Relaxed surfaces of Cu2GeS3 (Cc)

Miller indices refer to the conventional cell with roughly a = 6.4 Å, b = 11.2 Å, c = 6.4 Å, beta = 109.1°. A slab's termination, or an adsorbate's site, needn't be the most stable one. Unless it was free, the lattice is the bulk crystal's, which may come from another functional.

A (010) slab with O added as an adsorbate (8 Cu, 4 Ge, 1 O and 12 S atoms, net moment 0.8 μB), relaxed in RPBE with the first 16 atoms held:
25
Lattice="6.5708 0 0 -2.1676 6.251 0 0 0 23.6986" pbc="T T F"
S 3.271 2.269 5.616
S -1.081 5.453 5.675
Cu 5.139 3.314 6.342
Ge 2.947 0.201 6.37
Cu 2.281 2.977 7.599
Cu -2.134 6.217 7.595
S 2.233 5.371 7.677
S 0.034 2.292 7.796
S 3.296 2.313 9.641
Ge 5.463 2.945 9.635
S -1.031 5.351 9.623
Cu 1.196 6.223 9.597
S 0.052 2.226 11.576
Cu 2.279 3.098 11.602
S 2.212 5.438 11.557
Ge 4.379 6.07 11.564
S -1.128 5.417 13.394
Cu 1.039 6.247 13.501
S 3.241 2.297 13.578
Cu 6.155 0.019 14.949
Cu 4.882 2.395 15.31
S 1.936 5.403 15.423
Ge 2.119 3.123 15.465
S 0.284 1.866 16.094
O 3.486 2.788 16.525

A (010) slab with O added as an adsorbate (8 Cu, 4 Ge, 1 O and 12 S atoms, net moment 1.6 μB), relaxed in RPBE with the first 16 atoms held:
25
Lattice="6.5708 0 0 -2.1676 6.251 0 0 0 23.6986" pbc="T T F"
S 3.271 2.269 5.616
S -1.081 5.453 5.675
Cu 5.139 3.314 6.342
Ge 2.947 0.201 6.37
Cu 2.281 2.977 7.599
Cu -2.134 6.217 7.595
S 2.233 5.371 7.677
S 0.034 2.292 7.796
S 3.296 2.313 9.641
Ge 5.463 2.945 9.635
S -1.031 5.351 9.623
Cu 1.196 6.223 9.597
S 0.052 2.226 11.576
Cu 2.279 3.098 11.602
S 2.212 5.438 11.557
Ge 4.379 6.07 11.564
S -1.038 5.43 13.438
S 3.3 2.308 13.481
Cu 1.177 6.249 13.587
Cu 5.454 3.124 13.684
Cu 6.279 0.208 14.964
S 2.193 5.406 15.428
S 0.044 2.37 15.461
Ge 2.25 3.08 15.485
O 3.173 2.465 16.778

A (010) slab with O added as an adsorbate (8 Cu, 4 Ge, 1 O and 12 S atoms), relaxed in RPBE with the first 16 atoms held:
25
Lattice="6.5708 0 0 -2.1676 6.251 0 0 0 23.6986" pbc="T T F"
S 3.271 2.269 5.616
S -1.081 5.453 5.675
Cu 5.139 3.314 6.342
Ge 2.947 0.201 6.37
Cu 2.281 2.977 7.599
Cu -2.134 6.217 7.595
S 2.233 5.371 7.677
S 0.034 2.292 7.796
S 3.296 2.313 9.641
Ge 5.463 2.945 9.635
S -1.031 5.351 9.623
Cu 1.196 6.223 9.597
S 0.052 2.226 11.576
Cu 2.279 3.098 11.602
S 2.212 5.438 11.557
Ge 4.379 6.07 11.564
S 3.416 2.169 13.364
Cu -0.994 3.062 13.507
S -1.185 5.495 13.493
Cu 1.165 6.066 13.638
Cu 6.118 0.401 14.946
O 2.934 2.792 14.872
Ge 1.44 3.816 15.065
S -0.296 2.578 15.669
S 1.992 5.83 15.811

A (010) slab with O added as an adsorbate (8 Cu, 4 Ge, 1 O and 12 S atoms), relaxed in RPBE with the first 16 atoms held:
25
Lattice="6.5708 0 0 -2.1676 6.251 0 0 0 23.6986" pbc="T T F"
S 3.271 2.269 5.616
S -1.081 5.453 5.675
Cu 5.139 3.314 6.342
Ge 2.947 0.201 6.37
Cu 2.281 2.977 7.599
Cu -2.134 6.217 7.595
S 2.233 5.371 7.677
S 0.034 2.292 7.796
S 3.296 2.313 9.641
Ge 5.463 2.945 9.635
S -1.031 5.351 9.623
Cu 1.196 6.223 9.597
S 0.052 2.226 11.576
Cu 2.279 3.098 11.602
S 2.212 5.438 11.557
Ge 4.379 6.07 11.564
S -1.063 5.372 13.422
S 3.276 2.219 13.527
Cu 5.491 2.982 13.623
Cu 1.214 5.956 13.611
Cu 0.004 0.473 14.845
Ge 1.906 3.468 14.824
S 0.022 2.543 15.625
S 2.416 5.674 15.554
O 1.657 6.137 16.776

A (010) slab with O added as an adsorbate (8 Cu, 4 Ge, 1 O and 12 S atoms), relaxed in RPBE with the first 16 atoms held:
25
Lattice="6.5708 0 0 -2.1676 6.251 0 0 0 23.6986" pbc="T T F"
S 3.271 2.269 5.616
S -1.081 5.453 5.675
Cu 5.139 3.314 6.342
Ge 2.947 0.201 6.37
Cu 2.281 2.977 7.599
Cu -2.134 6.217 7.595
S 2.233 5.371 7.677
S 0.034 2.292 7.796
S 3.296 2.313 9.641
Ge 5.463 2.945 9.635
S -1.031 5.351 9.623
Cu 1.196 6.223 9.597
S 0.052 2.226 11.576
Cu 2.279 3.098 11.602
S 2.212 5.438 11.557
Ge 4.379 6.07 11.564
S -1.047 5.323 13.374
S 3.266 2.131 13.52
Cu 5.416 2.944 13.479
Cu 1.241 5.877 13.739
Ge 1.832 3.413 14.678
Cu 0.218 0.472 14.817
S -0.042 2.557 15.468
S 2.034 5.351 15.9
O 3.478 5.805 16.24

A (010) slab with CO added as an adsorbate (1 C, 8 Cu, 4 Ge, 1 O and 12 S atoms), relaxed in RPBE with the first 16 atoms held:
26
Lattice="6.5708 0 0 -2.1676 6.251 0 0 0 23.6986" pbc="T T F"
S 3.271 2.269 5.616
S -1.081 5.453 5.675
Cu 5.139 3.314 6.342
Ge 2.947 0.201 6.37
Cu 2.281 2.977 7.599
Cu -2.134 6.217 7.595
S 2.233 5.371 7.677
S 0.034 2.292 7.796
S 3.296 2.313 9.641
Ge 5.463 2.945 9.635
S -1.031 5.351 9.623
Cu 1.196 6.223 9.597
S 0.052 2.226 11.576
Cu 2.279 3.098 11.602
S 2.212 5.438 11.557
Ge 4.379 6.07 11.564
S -1.056 5.419 13.406
S 3.339 2.24 13.516
Cu -1.046 3.102 13.531
Cu 1.16 6.122 13.546
Ge 1.882 3.323 14.804
S 0.026 2.321 15.432
Cu -2.087 6.151 15.395
S 2.202 5.387 15.484
C -1.303 5.633 17.015
O -0.956 5.396 18.082

A (010) slab with CO added as an adsorbate (1 C, 8 Cu, 4 Ge, 1 O and 12 S atoms), relaxed in RPBE with the first 16 atoms held:
26
Lattice="6.5708 0 0 -2.1676 6.251 0 0 0 23.6986" pbc="T T F"
S 3.271 2.269 5.616
S -1.081 5.453 5.675
Cu 5.139 3.314 6.342
Ge 2.947 0.201 6.37
Cu 2.281 2.977 7.599
Cu -2.134 6.217 7.595
S 2.233 5.371 7.677
S 0.034 2.292 7.796
S 3.296 2.313 9.641
Ge 5.463 2.945 9.635
S -1.031 5.351 9.623
Cu 1.196 6.223 9.597
S 0.052 2.226 11.576
Cu 2.279 3.098 11.602
S 2.212 5.438 11.557
Ge 4.379 6.07 11.564
S -1.053 5.414 13.404
S 3.315 2.243 13.523
Cu -1.053 3.086 13.598
Cu 1.191 6.097 13.598
Ge 1.87 3.322 14.838
Cu 6.224 0.189 14.858
S 0.002 2.33 15.523
S 2.186 5.394 15.58
C 3.489 2.24 18.578
O 3.865 2.111 19.646

A (010) slab with CO added as an adsorbate (1 C, 8 Cu, 4 Ge, 1 O and 12 S atoms), relaxed in RPBE with the first 16 atoms held:
26
Lattice="6.5708 0 0 -2.1676 6.251 0 0 0 23.6986" pbc="T T F"
S 3.271 2.269 5.616
S -1.081 5.453 5.675
Cu 5.139 3.314 6.342
Ge 2.947 0.201 6.37
Cu 2.281 2.977 7.599
Cu -2.134 6.217 7.595
S 2.233 5.371 7.677
S 0.034 2.292 7.796
S 3.296 2.313 9.641
Ge 5.463 2.945 9.635
S -1.031 5.351 9.623
Cu 1.196 6.223 9.597
S 0.052 2.226 11.576
Cu 2.279 3.098 11.602
S 2.212 5.438 11.557
Ge 4.379 6.07 11.564
S -1.028 5.487 13.364
Cu 3.352 0.088 13.459
S 3.319 2.401 13.709
Cu 5.033 3.602 14.894
Ge 1.737 3.205 15.047
Cu 4.076 6.038 15.169
S 1.824 5.367 15.49
S -0.016 2.069 15.752
C 4.8 4.732 16.569
O 4.883 4.694 17.724

A (010) slab (8 Cu, 4 Ge and 12 S atoms), relaxed in RPBE with the first 16 atoms held:
24
Lattice="6.5708 0 0 -2.1676 6.251 0 0 0 23.6986" pbc="T T F"
S 3.271 2.269 5.616
S -1.081 5.453 5.675
Cu 5.139 3.314 6.342
Ge 2.947 0.201 6.37
Cu 2.281 2.977 7.599
Cu -2.134 6.217 7.595
S 2.233 5.371 7.677
S 0.034 2.292 7.796
S 3.296 2.313 9.641
Ge 5.463 2.945 9.635
S -1.031 5.351 9.623
Cu 1.196 6.223 9.597
S 0.052 2.226 11.576
Cu 2.279 3.098 11.602
S 2.212 5.438 11.557
Ge 4.379 6.07 11.564
S -1.065 5.417 13.414
S 3.301 2.245 13.534
Cu -1.068 3.089 13.607
Cu 1.178 6.091 13.599
Ge 1.862 3.332 14.849
Cu 6.222 0.198 14.877
S -0.011 2.342 15.526
S 2.176 5.41 15.581

A (010) slab with C added as an adsorbate (1 C, 8 Cu, 4 Ge and 12 S atoms), relaxed in RPBE with the first 16 atoms held:
25
Lattice="6.5708 0 0 -2.1676 6.251 0 0 0 23.6986" pbc="T T F"
S 3.271 2.269 5.616
S -1.081 5.453 5.675
Cu 5.139 3.314 6.342
Ge 2.947 0.201 6.37
Cu 2.281 2.977 7.599
Cu -2.134 6.217 7.595
S 2.233 5.371 7.677
S 0.034 2.292 7.796
S 3.296 2.313 9.641
Ge 5.463 2.945 9.635
S -1.031 5.351 9.623
Cu 1.196 6.223 9.597
S 0.052 2.226 11.576
Cu 2.279 3.098 11.602
S 2.212 5.438 11.557
Ge 4.379 6.07 11.564
S 3.307 2.246 13.465
Cu 5.477 3.031 13.546
S -1.131 5.443 13.479
Cu 1.207 6.115 13.615
Cu 6.16 0.309 14.952
Ge 2.258 3.283 15.232
C 2.208 5.384 15.166
S 0.114 2.518 15.44
S 4.546 0.082 16.522

A (010) slab with C added as an adsorbate (1 C, 8 Cu, 4 Ge and 12 S atoms), relaxed in RPBE with the first 16 atoms held:
25
Lattice="6.5708 0 0 -2.1676 6.251 0 0 0 23.6986" pbc="T T F"
S 3.271 2.269 5.616
S -1.081 5.453 5.675
Cu 5.139 3.314 6.342
Ge 2.947 0.201 6.37
Cu 2.281 2.977 7.599
Cu -2.134 6.217 7.595
S 2.233 5.371 7.677
S 0.034 2.292 7.796
S 3.296 2.313 9.641
Ge 5.463 2.945 9.635
S -1.031 5.351 9.623
Cu 1.196 6.223 9.597
S 0.052 2.226 11.576
Cu 2.279 3.098 11.602
S 2.212 5.438 11.557
Ge 4.379 6.07 11.564
S 3.35 2.185 13.283
S -0.997 5.807 13.593
Cu 1.495 6.192 13.664
C 3.632 3.262 14.514
Cu -1.187 3.866 14.863
Cu 0.017 0.952 15.057
Ge 2.097 4.243 15.191
S 4.538 0.099 15.827
S 0.46 2.964 16.078

A (010) slab with C added as an adsorbate (1 C, 8 Cu, 4 Ge and 12 S atoms), relaxed in RPBE with the first 16 atoms held:
25
Lattice="6.5708 0 0 -2.1676 6.251 0 0 0 23.6986" pbc="T T F"
S 3.271 2.269 5.616
S -1.081 5.453 5.675
Cu 5.139 3.314 6.342
Ge 2.947 0.201 6.37
Cu 2.281 2.977 7.599
Cu -2.134 6.217 7.595
S 2.233 5.371 7.677
S 0.034 2.292 7.796
S 3.296 2.313 9.641
Ge 5.463 2.945 9.635
S -1.031 5.351 9.623
Cu 1.196 6.223 9.597
S 0.052 2.226 11.576
Cu 2.279 3.098 11.602
S 2.212 5.438 11.557
Ge 4.379 6.07 11.564
Cu 5.331 3.115 13.247
S -1.12 5.423 13.444
S 3.153 2.02 13.592
Cu 1.169 5.921 13.625
Cu 3.699 6.102 14.792
C 4.1 2.721 14.899
S 5.659 2.079 15.342
S 1.822 5.28 15.712
Ge 3.415 3.87 16.497

A (010) slab with C added as an adsorbate (1 C, 8 Cu, 4 Ge and 12 S atoms), relaxed in RPBE with the first 16 atoms held:
25
Lattice="6.5708 0 0 -2.1676 6.251 0 0 0 23.6986" pbc="T T F"
S 3.271 2.269 5.616
S -1.081 5.453 5.675
Cu 5.139 3.314 6.342
Ge 2.947 0.201 6.37
Cu 2.281 2.977 7.599
Cu -2.134 6.217 7.595
S 2.233 5.371 7.677
S 0.034 2.292 7.796
S 3.296 2.313 9.641
Ge 5.463 2.945 9.635
S -1.031 5.351 9.623
Cu 1.196 6.223 9.597
S 0.052 2.226 11.576
Cu 2.279 3.098 11.602
S 2.212 5.438 11.557
Ge 4.379 6.07 11.564
S -1.079 5.555 13.421
Cu 3.535 0.057 13.59
C 4.028 2.024 13.85
S 2.493 2.643 13.868
Cu 5.327 3.441 14.237
Cu 4.976 1.281 15.459
S 1.37 5.874 15.88
S -0.532 3.039 16.371
Ge 1.747 3.628 16.382
